Relaxed point defects in Sc2In4O9 (P-3c1)

Each is one defect in a periodic cell, named by the atoms that it adds and removes. Nearby atoms may have rearranged, and its site needn't be the most stable one. Unless it was free, the lattice is the bulk crystal's, which may come from another functional.

One interstitial N atom (In32NO72Sc16, charge -3), loosely relaxed in r2SCAN:
121
Lattice="10.8826 0 0 5.4413 9.4246 0 0 0 14.5235" pbc="T T T"
O 6.122 0.8 0.13
In 10.84 3.157 0.342
In 13.597 7.867 0.282
In 5.446 3.012 0.44
In 8.158 7.853 0.392
O 3.483 0.199 1.245
O 8.957 0.186 1.234
O 0.994 1.533 1.228
O 3.371 3.043 1.191
O 8.908 3.014 1.186
O 11.721 4.873 1.218
O 6.33 4.97 1.238
O 9.229 6.228 1.234
O 3.786 6.275 1.229
O 11.705 7.682 1.224
O 6.206 7.771 1.24
Sc 5.458 0.165 2.027
Sc 10.818 0.011 2.125
Sc 13.59 4.736 2.1
Sc 8.156 4.696 2.182
N 6.092 2.165 2.252
In 2.655 1.588 2.77
In 8.083 1.614 2.816
In 5.447 6.297 2.778
In 10.908 6.342 2.763
O 1.512 -0.001 3.647
O 12.772 3.366 3.645
O 4.302 4.715 3.631
O 10.081 8.051 3.635
O 10.046 1.387 3.663
O 9.814 4.81 3.678
O 7.369 6.132 3.683
O 12.829 6.073 3.656
O 15.514 8.056 3.661
O 12.445 9.369 3.675
O 4.332 1.208 3.916
O 7.684 3.456 3.856
In 5.535 3.023 4.188
In 10.845 3.178 4.518
In 13.587 7.843 4.52
In 8.18 7.908 4.511
Sc 10.855 9.412 5.149
Sc 10.88 0.011 5.169
Sc 2.766 4.682 5.152
Sc 8.175 4.775 5.253
O 6.271 1.712 5.985
O 3.809 3.177 6.041
O 6.279 4.562 6.02
O 11.681 1.704 6.053
O 9.286 3.224 6.14
O 11.777 4.55 6.089
O 14.388 6.413 6.066
O 8.993 6.468 6.102
O 6.52 7.915 6.074
O 11.977 7.891 6.096
O 9.016 9.212 6.143
O 14.468 9.263 6.079
In 2.756 1.572 6.912
In 8.167 1.589 6.925
In 5.449 6.281 6.908
In 10.915 6.289 6.961
In 5.454 3.137 7.502
In 10.915 3.145 7.623
In 8.193 7.861 7.647
In 13.612 7.87 7.619
O 1.888 0.185 8.497
O 7.314 0.18 8.514
O 4.408 1.542 8.5
O 9.819 1.538 8.497
O 1.958 3.004 8.491
O 7.372 3.017 8.488
O 4.615 4.876 8.473
O 10.051 4.883 8.525
O 7.111 6.229 8.481
O 12.555 6.259 8.526
O 4.678 7.722 8.486
O 10.123 7.726 8.544
Sc 0.032 0.009 9.365
Sc 2.754 4.703 9.36
Sc 8.178 4.697 9.384
Sc 5.449 0.004 9.49
In 8.17 1.554 10.049
In 5.484 6.286 10.014
In 2.756 1.571 10.05
In 10.892 6.291 10.074
O 14.799 9.392 10.83
O 3.873 0.011 10.916
O 0.807 1.374 10.898
O 8.957 3.337 10.9
O 3.516 3.375 10.858
O 6.593 4.713 10.901
O 12.037 4.704 10.889
O 3.563 6.041 10.884
O 8.947 6.084 10.911
O 11.677 8.042 10.937
O 6.281 8.055 10.878
O 6.274 1.379 10.977
In 13.644 7.791 11.675
In 10.886 3.141 11.764
In 5.428 3.165 11.78
In 8.211 7.886 11.802
Sc 2.741 4.674 12.448
Sc 16.301 9.4 12.423
Sc 8.154 4.722 12.45
Sc 5.56 0.116 12.73
O 4.413 1.821 13.12
O 13.041 9.178 13.084
O 10.08 1.695 13.29
O 7.074 3.208 13.319
O 12.473 3.194 13.303
O 4.588 4.535 13.349
O 10.024 4.566 13.293
O 7.404 6.425 13.318
O 12.821 6.367 13.286
O 15.319 7.82 13.278
O 7.266 9.24 13.322
O 9.817 7.924 13.352
In 8.12 1.538 14.172
In 2.655 1.571 14.199
In 5.466 6.247 14.224
In 10.89 6.294 14.21

One interstitial N atom (In32NO72Sc16, charge -1), loosely relaxed in r2SCAN:
121
Lattice="10.8826 0 0 5.4413 9.4246 0 0 0 14.5235" pbc="T T T"
In 10.957 3.145 0.318
In 8.176 7.851 0.341
In 5.559 3.156 0.35
In 13.62 7.848 0.365
O 2.877 3.466 0.521
O 3.601 0.177 1.174
O 9.06 0.152 1.237
O 1.102 1.498 1.203
O 6.608 1.488 1.22
O 9.004 3.008 1.227
O 6.407 4.947 1.206
O 3.853 6.281 1.246
O 9.244 6.275 1.242
O 6.256 7.747 1.229
O 11.681 7.751 1.23
O 11.649 4.924 1.263
N 3.851 3.078 1.563
Sc 0.031 0.005 2.117
Sc 5.453 0.027 2.108
Sc 8.222 4.712 2.112
Sc 13.613 4.742 2.117
In 2.759 1.598 2.772
In 8.193 1.567 2.776
In 5.479 6.284 2.771
In 10.891 6.304 2.787
O 7.384 3.346 3.634
O 10.104 8.072 3.64
O 1.619 0.028 3.652
O 4.7 1.346 3.684
O 10.114 1.375 3.655
O 12.805 3.362 3.675
O 9.752 4.731 3.673
O 7.4 6.091 3.657
O 12.808 6.107 3.668
O 4.692 8.064 3.659
O 12.497 9.421 3.652
O 4.337 4.81 3.762
In 5.441 3.16 4.494
In 10.895 3.154 4.517
In 8.182 7.865 4.513
In 13.637 7.853 4.513
Sc 0.022 0.004 5.169
Sc 5.468 0.004 5.172
Sc 2.731 4.721 5.172
Sc 8.171 4.717 5.168
O 6.244 1.708 6.056
O 11.679 1.698 6.071
O 3.807 3.178 6.065
O 9.251 3.184 6.06
O 6.319 4.537 6.07
O 11.747 4.542 6.083
O 8.965 6.414 6.063
O 14.39 6.424 6.084
O 6.533 7.892 6.06
O 11.976 7.894 6.067
O 9.039 9.25 6.068
O 14.482 9.258 6.063
In 2.735 1.567 6.937
In 8.173 1.571 6.927
In 5.447 6.273 6.93
In 10.9 6.281 6.94
In 5.448 3.135 7.609
In 10.896 3.137 7.617
In 8.174 7.844 7.611
In 13.611 7.847 7.618
O 1.879 0.157 8.487
O 7.307 0.162 8.486
O 4.372 1.524 8.499
O 9.809 1.52 8.488
O 1.944 3.004 8.509
O 7.382 2.998 8.492
O 4.592 4.868 8.502
O 10.037 4.872 8.5
O 7.09 6.235 8.488
O 12.537 6.239 8.508
O 4.66 7.702 8.494
O 10.105 7.715 8.502
Sc 2.727 4.705 9.417
Sc 8.164 4.702 9.367
Sc 5.451 9.402 9.358
Sc 10.886 9.417 9.38
In 8.168 1.542 10.029
In 2.721 1.562 10.046
In 5.442 6.262 10.045
In 10.898 6.274 10.045
O 11.651 1.337 10.853
O 6.242 1.355 10.9
O 3.526 3.321 10.92
O 8.939 3.325 10.884
O 6.603 4.7 10.888
O 12.037 4.718 10.906
O 3.526 6.043 10.937
O 8.964 6.064 10.894
O 6.244 8.036 10.884
O 11.686 8.048 10.906
O 9.309 9.417 10.906
O 14.738 9.385 10.884
In 10.858 3.131 11.703
In 5.469 3.131 11.762
In 8.174 7.834 11.755
In 13.61 7.809 11.784
Sc 8.176 4.706 12.433
Sc 10.906 9.418 12.439
Sc 16.316 9.416 12.406
Sc 2.751 4.634 12.53
O 12.433 3.061 13.113
O 4.675 1.694 13.307
O 10.095 1.676 13.288
O 7.129 3.148 13.305
O 10.031 4.544 13.301
O 4.695 4.561 13.263
O 7.4 6.407 13.302
O 12.837 6.375 13.342
O 9.822 7.883 13.299
O 15.256 7.89 13.31
O 7.3 9.212 13.277
O 12.768 9.233 13.313
In 2.709 1.521 14.109
In 8.214 1.544 14.203
In 5.466 6.297 14.199
In 10.887 6.278 14.21

One interstitial N atom (In32NO72Sc16, charge +1, atomic moments summing to 1.6 μB), loosely relaxed in r2SCAN:
121
Lattice="10.8826 0 0 5.4413 9.4246 0 0 0 14.5235" pbc="T T T"
In 5.768 3.167 0.169
In 13.602 7.842 0.335
In 10.928 3.148 0.358
In 8.176 7.852 0.354
O 3.127 3.157 1.072
O 9.028 0.143 1.224
O 3.565 0.259 1.211
O 1.101 1.508 1.229
O 6.588 1.499 1.175
O 8.967 3.004 1.201
O 6.396 4.94 1.166
O 3.811 6.246 1.241
O 9.248 6.26 1.224
O 6.24 7.734 1.219
O 11.671 7.739 1.239
O 11.716 4.915 1.26
N 4.24 3.26 1.706
Sc 5.451 0.036 2.101
Sc 8.2 4.707 2.115
Sc 16.306 9.408 2.108
Sc 13.504 4.934 2.265
In 8.177 1.572 2.767
In 5.478 6.3 2.763
In 10.813 6.331 2.786
In 2.632 1.477 2.868
O 7.005 0.02 3.634
O 4.607 1.382 3.64
O 10.109 1.375 3.629
O 1.968 3.344 3.634
O 7.348 3.343 3.609
O 9.747 4.707 3.645
O 7.387 6.067 3.636
O 10.052 8.102 3.621
O 15.505 8.052 3.635
O 4.285 4.825 3.732
O 12.725 6.123 3.719
O 6.978 9.343 3.654
In 10.896 3.147 4.508
In 5.417 3.161 4.495
In 8.156 7.821 4.541
In 13.593 7.884 4.533
Sc 5.431 0.01 5.172
Sc 8.155 4.691 5.171
Sc 16.309 9.411 5.179
Sc 2.723 4.715 5.255
O 6.222 1.708 6.036
O 11.682 1.693 6.031
O 9.242 3.169 6.042
O 6.292 4.536 6.047
O 3.796 3.173 6.062
O 11.732 4.535 6.062
O 8.949 6.393 6.054
O 14.374 6.426 6.08
O 6.513 7.887 6.064
O 11.947 7.911 6.062
O 9.011 9.245 6.052
O 14.451 9.258 6.058
In 2.722 1.556 6.937
In 8.153 1.57 6.928
In 5.439 6.273 6.931
In 10.885 6.284 6.934
In 5.447 3.131 7.606
In 10.883 3.128 7.608
In 8.165 7.841 7.62
In 13.603 7.857 7.629
O 1.872 0.16 8.485
O 7.308 0.17 8.491
O 4.37 1.52 8.488
O 9.81 1.514 8.475
O 1.938 3.005 8.487
O 7.382 3.005 8.485
O 4.592 4.867 8.49
O 10.046 4.876 8.48
O 7.089 6.228 8.48
O 12.535 6.234 8.492
O 4.659 7.714 8.492
O 10.099 7.715 8.495
Sc 8.182 4.702 9.349
Sc 2.73 4.701 9.374
Sc 5.449 9.413 9.356
Sc 10.889 9.413 9.369
In 2.727 1.557 10.022
In 8.182 1.569 10.03
In 5.459 6.273 10.025
In 10.906 6.267 10.029
O 3.872 0.009 10.924
O 0.807 1.353 10.897
O 6.247 1.35 10.887
O 3.518 3.327 10.902
O 9.001 3.343 10.867
O 6.612 4.709 10.886
O 12.055 4.71 10.916
O 3.539 6.06 10.912
O 8.978 6.074 10.887
O 6.251 8.043 10.883
O 11.676 8.044 10.906
O 14.75 9.411 10.896
In 5.464 3.134 11.686
In 8.184 7.835 11.749
In 10.917 3.132 11.759
In 13.609 7.831 11.753
Sc 5.47 0.002 12.423
Sc 2.761 4.7 12.435
Sc 8.224 4.722 12.39
Sc 5.441 9.393 12.39
O 7.217 3.092 13.179
O 4.685 1.729 13.336
O 10.184 1.682 13.313
O 12.566 3.159 13.316
O 4.664 4.521 13.307
O 10.07 4.535 13.312
O 7.411 6.394 13.298
O 12.836 6.389 13.324
O 9.817 7.916 13.329
O 15.247 7.883 13.306
O 7.293 9.18 13.293
O 12.773 9.235 13.297
In 2.699 1.469 14.066
In 8.274 1.504 14.163
In 5.47 6.305 14.173
In 10.893 6.291 14.19

One interstitial N atom (In32NO72Sc16, charge +3), loosely relaxed in r2SCAN:
121
Lattice="10.8826 0 0 5.4413 9.4246 0 0 0 14.5235" pbc="T T T"
In 10.883 3.141 0.342
In 5.454 3.229 0.363
In 8.08 7.822 0.364
In 13.674 7.799 0.364
Sc 5.442 -0.001 0.705
O 3.494 0.144 1.218
O 1.054 1.52 1.218
O 6.539 1.615 1.218
O 8.952 3.042 1.216
O 6.344 4.934 1.218
O 11.76 4.865 1.217
O 3.821 6.175 1.217
O 6.158 7.741 1.217
O 11.734 7.667 1.219
O 8.957 0.173 1.254
O 3.535 2.96 1.254
O 9.274 6.296 1.255
Sc 10.84 0.015 2.108
Sc 2.73 4.668 2.107
Sc 8.196 4.744 2.107
In 2.704 1.524 2.72
In 8.132 1.612 2.717
In 10.932 6.289 2.718
In 5.44 6.283 2.767
N 10.887 9.421 3.091
O 1.561 0.002 3.638
O 10.027 1.371 3.643
O 1.961 3.286 3.643
O 7.383 3.359 3.637
O 4.331 4.668 3.631
O 9.777 4.768 3.643
O 7.395 6.13 3.63
O 12.82 6.064 3.638
O 15.478 8.051 3.631
O 6.752 0.071 3.724
O 4.719 1.11 3.727
O 10.289 8.254 3.723
In 10.882 3.142 4.495
In 5.507 3.182 4.554
In 13.607 7.774 4.559
In 8.089 7.89 4.558
Sc 10.836 0.007 5.174
Sc 2.739 4.668 5.174
Sc 8.189 4.749 5.174
Sc 5.438 0.002 5.619
O 11.629 1.691 6.049
O 3.838 3.112 6
O 9.252 3.22 6.05
O 11.765 4.515 6.049
O 8.988 6.481 5.999
O 14.38 9.256 6.001
O 6.266 1.752 6.074
O 6.328 4.562 6.069
O 14.388 6.374 6.072
O 11.986 7.837 6.074
O 6.485 7.913 6.071
O 8.951 9.262 6.074
In 2.665 1.592 6.943
In 8.208 1.607 6.943
In 10.891 6.226 6.942
In 5.44 6.282 6.944
In 10.882 3.142 7.621
In 5.448 3.163 7.646
In 8.139 7.849 7.648
In 13.617 7.837 7.649
O 7.284 0.178 8.441
O 4.366 1.506 8.438
O 10.115 7.741 8.439
O 1.855 0.176 8.498
O 9.801 1.526 8.488
O 1.94 3.013 8.488
O 7.386 3.018 8.497
O 4.581 4.882 8.491
O 10.023 4.886 8.488
O 7.084 6.238 8.49
O 12.522 6.231 8.497
O 4.659 7.728 8.492
Sc 5.441 0 9.327
Sc 2.724 4.711 9.38
Sc 8.161 4.717 9.38
Sc 16.32 9.423 9.381
In 2.708 1.568 10.027
In 8.165 1.584 10.027
In 5.441 6.284 10.037
In 10.891 6.274 10.026
O 9.256 0.006 10.929
O 6.219 1.39 10.879
O 11.663 1.363 10.904
O 3.53 3.302 10.927
O 8.952 3.356 10.903
O 6.597 4.733 10.906
O 12.033 4.707 10.903
O 3.52 6.059 10.906
O 8.979 6.119 10.928
O 6.207 8.059 10.906
O 11.697 8.056 10.879
O 9.291 9.404 10.879
In 10.883 3.142 11.755
In 5.466 3.162 11.769
In 13.608 7.824 11.77
In 8.133 7.865 11.77
Sc 5.441 0.001 12.261
Sc 10.875 0.009 12.42
Sc 2.717 4.702 12.42
Sc 8.173 4.716 12.42
O 10.098 1.702 13.312
O 7.071 3.193 13.298
O 12.523 3.181 13.312
O 4.59 4.516 13.314
O 10.029 4.542 13.311
O 7.399 6.429 13.316
O 12.833 6.417 13.299
O 15.219 7.905 13.314
O 7.304 9.24 13.298
O 4.731 1.542 13.501
O 9.905 8.04 13.503
O 12.572 9.27 13.502
In 2.679 1.573 14.165
In 8.184 1.607 14.163
In 10.903 6.246 14.164
In 5.442 6.283 14.162

One interstitial N atom (In32NO72Sc16, charge -2, atomic moments summing to 0.8 μB), loosely relaxed in r2SCAN:
121
Lattice="10.8826 0 0 5.4413 9.4246 0 0 0 14.5235" pbc="T T T"
O 6.178 0.843 0.242
In 10.849 3.154 0.342
In 13.59 7.873 0.298
In 5.42 3.079 0.37
In 8.16 7.856 0.384
O 8.978 0.184 1.235
O 1.012 1.536 1.232
O 3.39 3.044 1.189
O 8.915 3.011 1.194
O 11.715 4.87 1.231
O 6.31 4.958 1.219
O 9.222 6.226 1.237
O 3.785 6.273 1.232
O 11.694 7.672 1.24
O 6.213 7.762 1.24
O 3.497 0.194 1.252
Sc 10.841 0.007 2.122
Sc 5.453 0.1 2.056
N 6.166 2.095 2.083
Sc 8.136 4.696 2.148
Sc 13.587 4.733 2.099
In 2.678 1.587 2.768
In 8.128 1.592 2.81
In 5.442 6.294 2.773
In 10.888 6.311 2.774
O 12.789 3.358 3.648
O 4.313 4.693 3.622
O 10.085 8.049 3.643
O 1.536 0.006 3.651
O 10.062 1.383 3.664
O 9.767 4.754 3.663
O 7.367 6.118 3.669
O 12.82 6.068 3.66
O 15.521 8.055 3.658
O 12.454 9.385 3.681
O 7.524 3.428 3.805
O 4.437 1.27 3.858
In 5.488 3.058 4.339
In 10.865 3.166 4.521
In 13.594 7.841 4.519
In 8.173 7.891 4.512
Sc 10.884 0.006 5.174
Sc 2.752 4.69 5.159
Sc 8.168 4.755 5.227
Sc 10.872 9.403 5.168
O 6.259 1.7 6.022
O 3.818 3.178 6.043
O 6.284 4.552 6.039
O 11.682 1.702 6.057
O 9.27 3.209 6.108
O 11.767 4.548 6.079
O 8.979 6.447 6.088
O 14.393 6.408 6.061
O 6.523 7.908 6.069
O 11.976 7.885 6.092
O 9.018 9.224 6.116
O 14.467 9.259 6.075
In 2.752 1.572 6.924
In 8.17 1.581 6.937
In 5.45 6.281 6.918
In 10.905 6.286 6.961
In 5.455 3.138 7.551
In 10.908 3.143 7.621
In 8.188 7.861 7.636
In 13.612 7.866 7.622
O 1.891 0.181 8.5
O 7.314 0.176 8.517
O 4.398 1.537 8.505
O 9.818 1.538 8.495
O 1.956 3.007 8.488
O 7.379 3.016 8.496
O 4.609 4.88 8.479
O 10.049 4.883 8.514
O 7.107 6.236 8.482
O 12.547 6.258 8.519
O 4.676 7.726 8.486
O 10.116 7.73 8.533
Sc 0.029 0.01 9.367
Sc 2.745 4.708 9.364
Sc 8.178 4.706 9.383
Sc 5.451 0.002 9.479
In 5.476 6.295 10.021
In 2.752 1.57 10.054
In 8.174 1.559 10.053
In 10.892 6.295 10.069
O 14.792 9.4 10.845
O 3.886 0.024 10.941
O 0.805 1.378 10.899
O 8.958 3.344 10.902
O 3.514 3.373 10.864
O 6.594 4.723 10.897
O 12.035 4.71 10.893
O 3.552 6.054 10.886
O 8.951 6.09 10.911
O 6.279 8.061 10.885
O 11.667 8.05 10.941
O 6.27 1.38 10.97
In 13.635 7.805 11.691
In 10.886 3.146 11.766
In 5.433 3.172 11.757
In 8.21 7.886 11.799
Sc 2.733 4.687 12.442
Sc 8.156 4.728 12.444
Sc 16.311 9.408 12.422
Sc 5.538 0.113 12.686
O 4.451 1.822 13.148
O 12.983 9.184 13.11
O 10.086 1.698 13.294
O 7.076 3.207 13.306
O 12.482 3.196 13.306
O 4.592 4.557 13.328
O 10.023 4.565 13.301
O 7.402 6.43 13.319
O 12.821 6.375 13.299
O 15.298 7.848 13.287
O 7.277 9.245 13.325
O 9.823 7.932 13.358
In 8.138 1.548 14.165
In 2.662 1.572 14.198
In 5.46 6.277 14.21
In 10.889 6.292 14.21

One interstitial N atom (In32NO72Sc16, atomic moments summing to 0.8 μB), loosely relaxed in r2SCAN:
121
Lattice="10.8826 0 0 5.4413 9.4246 0 0 0 14.5235" pbc="T T T"
In 5.643 3.123 0.277
In 10.932 3.157 0.334
In 13.619 7.836 0.362
In 8.179 7.865 0.353
O 3.022 3.48 0.607
O 9.066 0.146 1.23
O 3.588 0.251 1.191
O 1.15 1.549 1.222
O 6.617 1.472 1.203
O 8.984 3.008 1.219
O 6.368 4.914 1.208
O 9.237 6.277 1.241
O 6.253 7.742 1.23
O 11.678 7.745 1.234
O 11.666 4.921 1.274
O 3.83 6.257 1.259
N 3.926 3.138 1.558
Sc 0.031 0.009 2.11
Sc 5.463 0.027 2.105
Sc 8.201 4.711 2.115
Sc 13.561 4.784 2.207
In 2.722 1.553 2.834
In 8.194 1.566 2.773
In 5.467 6.294 2.775
In 10.86 6.314 2.79
O 7.037 0.004 3.644
O 10.123 1.381 3.636
O 7.375 3.341 3.627
O 7.387 6.079 3.649
O 4.665 8.073 3.643
O 10.08 8.089 3.629
O 4.671 1.374 3.655
O 1.939 3.345 3.666
O 9.745 4.722 3.662
O 12.776 6.103 3.693
O 7.035 9.412 3.651
O 4.314 4.815 3.759
In 5.439 3.169 4.5
In 10.89 3.155 4.519
In 8.17 7.843 4.524
In 13.621 7.862 4.518
Sc 0.007 -0.001 5.173
Sc 5.455 0.007 5.172
Sc 2.734 4.724 5.225
Sc 8.166 4.707 5.172
O 6.234 1.708 6.048
O 11.679 1.698 6.055
O 3.804 3.173 6.066
O 9.246 3.177 6.056
O 6.31 4.537 6.066
O 11.74 4.538 6.075
O 8.958 6.407 6.059
O 14.387 6.429 6.085
O 6.525 7.891 6.058
O 11.964 7.902 6.063
O 9.028 9.25 6.057
O 14.469 9.26 6.057
In 2.728 1.56 6.937
In 8.164 1.569 6.929
In 5.449 6.276 6.933
In 10.893 6.283 6.938
In 5.448 3.131 7.612
In 10.889 3.131 7.617
In 8.172 7.843 7.614
In 13.608 7.853 7.622
O 1.876 0.156 8.486
O 7.307 0.164 8.488
O 4.37 1.519 8.495
O 9.809 1.515 8.485
O 1.941 3.001 8.498
O 7.382 2.998 8.492
O 4.593 4.868 8.495
O 10.04 4.873 8.492
O 7.091 6.233 8.487
O 12.535 6.237 8.497
O 4.66 7.707 8.494
O 10.102 7.713 8.498
Sc 2.726 4.702 9.389
Sc 8.172 4.701 9.362
Sc 5.451 9.405 9.359
Sc 10.886 9.413 9.376
In 2.724 1.556 10.035
In 8.173 1.55 10.031
In 5.448 6.265 10.037
In 10.9 6.268 10.038
O 0.786 1.339 10.876
O 6.244 1.349 10.896
O 3.523 3.322 10.906
O 8.964 3.328 10.882
O 6.608 4.703 10.887
O 12.045 4.711 10.904
O 3.526 6.051 10.92
O 8.97 6.065 10.897
O 6.245 8.035 10.888
O 11.681 8.042 10.908
O 9.308 9.419 10.916
O 14.742 9.393 10.893
In 5.468 3.131 11.729
In 10.882 3.128 11.727
In 8.176 7.829 11.758
In 13.608 7.815 11.776
Sc 8.19 4.71 12.421
Sc 5.431 9.397 12.401
Sc 10.91 9.416 12.432
Sc 2.76 4.67 12.47
O 12.474 3.109 13.187
O 4.672 1.702 13.31
O 10.139 1.674 13.308
O 7.163 3.116 13.26
O 4.689 4.542 13.266
O 10.043 4.543 13.308
O 7.405 6.398 13.313
O 12.837 6.375 13.338
O 9.816 7.9 13.322
O 15.253 7.876 13.313
O 7.292 9.196 13.29
O 12.771 9.226 13.311
In 2.696 1.508 14.062
In 8.243 1.519 14.186
In 5.466 6.286 14.198
In 10.889 6.284 14.207

One interstitial N atom (In32NO72Sc16, charge +2, atomic moments summing to 0.8 μB), loosely relaxed in r2SCAN:
121
Lattice="10.8826 0 0 5.4413 9.4246 0 0 0 14.5235" pbc="T T T"
In 8.144 7.826 0.331
In 13.591 7.873 0.334
In 10.816 3.179 0.373
In 5.369 3.428 0.351
O 6.198 1.457 0.836
O 8.935 0.23 1.221
O 3.497 3.014 1.227
O 8.811 2.975 1.192
O 11.717 4.878 1.234
O 6.324 4.998 1.216
O 3.797 6.237 1.188
O 9.245 6.245 1.231
O 11.671 7.703 1.246
O 6.199 7.765 1.214
O 3.407 0.137 1.338
O 0.993 1.604 1.309
Sc 10.856 0.005 2.123
Sc 8.157 4.735 2.125
Sc 13.584 4.733 2.123
Sc 10.74 9.284 2.189
In 8.222 1.561 2.841
In 10.88 6.239 2.79
In 5.42 6.321 2.779
In 2.674 1.588 2.858
O 6.978 0.028 3.568
O 4.646 1.364 3.612
O 7.321 3.313 3.57
O 4.298 4.719 3.61
O 9.717 4.677 3.621
O 7.352 6.074 3.638
O 12.81 6.093 3.639
O 15.492 8.085 3.622
O 10.115 1.382 3.663
O 12.806 3.375 3.651
O 10.076 8.013 3.666
O 6.985 9.415 3.66
In 5.42 3.148 4.502
In 10.888 3.154 4.537
In 8.13 7.847 4.516
In 13.572 7.876 4.498
Sc 5.429 0.023 5.198
Sc 10.871 0.003 5.192
Sc 8.15 4.716 5.174
Sc 13.609 4.734 5.178
O 6.231 1.71 6.042
O 3.797 3.183 6.04
O 9.233 3.197 6.049
O 6.289 4.542 6.035
O 8.944 6.407 6.043
O 14.391 6.433 6.04
O 11.953 7.913 6.04
O 9.011 9.264 6.04
O 14.428 9.274 6.033
O 11.667 1.705 6.063
O 11.743 4.553 6.052
O 6.514 7.897 6.056
In 2.72 1.578 6.935
In 8.164 1.588 6.939
In 5.439 6.285 6.919
In 10.884 6.289 6.918
In 10.898 3.149 7.617
In 5.445 3.152 7.597
In 8.164 7.853 7.605
In 13.608 7.864 7.601
O 1.89 0.171 8.492
O 7.308 0.178 8.494
O 4.375 1.539 8.485
O 9.805 1.546 8.481
O 1.953 3.016 8.499
O 7.367 3.013 8.507
O 4.597 4.883 8.488
O 10.043 4.885 8.484
O 7.093 6.24 8.471
O 12.54 6.24 8.478
O 4.662 7.74 8.476
O 10.105 7.73 8.483
Sc 5.44 0.008 9.331
Sc 10.894 0.022 9.346
Sc 2.737 4.716 9.361
Sc 8.181 4.72 9.354
In 2.738 1.564 10.034
In 8.167 1.569 10.032
In 5.461 6.313 10
In 10.901 6.267 10.011
O 3.899 0.008 10.925
O 9.332 0.013 10.879
O 0.807 1.384 10.89
O 6.224 1.371 10.948
O 8.944 3.337 10.927
O 12.049 4.709 10.902
O 6.626 4.773 10.88
O 3.549 6.055 10.896
O 8.984 6.079 10.898
O 11.727 8.032 10.864
O 6.25 8.073 10.891
O 3.543 3.302 10.955
In 5.513 3.215 11.663
In 13.679 7.835 11.723
In 8.174 7.853 11.742
In 10.897 3.15 11.758
Sc 10.969 9.259 12.334
Sc 0.035 0.015 12.389
Sc 8.177 4.741 12.416
Sc 13.584 4.717 12.421
O 12.856 9.269 13.222
O 10.168 1.717 13.316
O 7.02 3.189 13.307
O 12.537 3.194 13.342
O 10.021 4.536 13.326
O 4.608 4.565 13.253
O 7.365 6.427 13.296
O 12.821 6.433 13.298
O 9.799 7.848 13.28
O 15.251 7.943 13.303
O 7.329 9.271 13.315
O 4.707 1.542 13.647
In 8.231 1.596 14.069
In 10.893 6.278 14.2
In 5.434 6.374 14.155
In 2.546 1.566 14.326
N 5.418 0.707 14.487
